Relaxed crystal structures

Sc2Co2Al (Immm), relaxed in r2SCAN:
{"group": "Immm", "cell": {"a": 4.043, "b": 5.167, "c": 7.607}, "sites": [["Sc", "4i", 0, 0, 0.2928], ["Co", "4g", 0, 0.2822, 0], ["Al", "2b", 0, 0.5, 0.5]]}

Sc6CoTe2 (P-62m), relaxed in r2SCAN:
{"group": "P-62m", "cell": {"a": 7.714, "c": 3.793}, "sites": [["Sc", "3f", 0.3906, 0, 0], ["Sc", "3g", 0.7663, 0, 0.5], ["Co", "1a", 0, 0, 0], ["Te", "2d", "1/3", "2/3", 0.5]]}

Sc4HfCo5 (P4/mmm), relaxed in r2SCAN:
{"group": "P4/mmm", "cell": {"a": 3.144, "c": 15.736}, "sites": [["Sc", "2g", 0, 0, 0.2019], ["Sc", "2g", 0, 0, 0.4005], ["Hf", "1a", 0, 0, 0], ["Co", "1d", 0.5, 0.5, 0.5], ["Co", "2h", 0.5, 0.5, 0.096], ["Co", "2h", 0.5, 0.5, 0.2993]]}
